Relaxed structures from a DFT study of the gas-phase insertion SiH(CH3)3 + SiH2 → CH3SiH2SiH(CH3)CH3

They can include metastable forms and fragments. Learned potentials proposed many of the starting structures.

A free molecule (3 C, 12 H and 2 Si atoms, singlet), relaxed in ωB97X-D3(BJ):
17
pbc="F F F"
C 0.317 1.396 2.293
H 0.596 2.364 1.847
H 1.238 0.809 2.431
H -0.117 1.59 3.286
Si -0.892 0.48 1.183
H -2.147 1.274 1.04
H -1.271 -0.815 1.826
Si 0.027 0.048 -0.915
H 0.359 1.355 -1.56
C 1.611 -0.943 -0.721
H 1.406 -1.91 -0.235
H 2.348 -0.404 -0.105
H 2.073 -1.147 -1.701
C -1.195 -0.877 -1.998
H -1.463 -1.843 -1.541
H -2.122 -0.299 -2.136
H -0.767 -1.078 -2.994
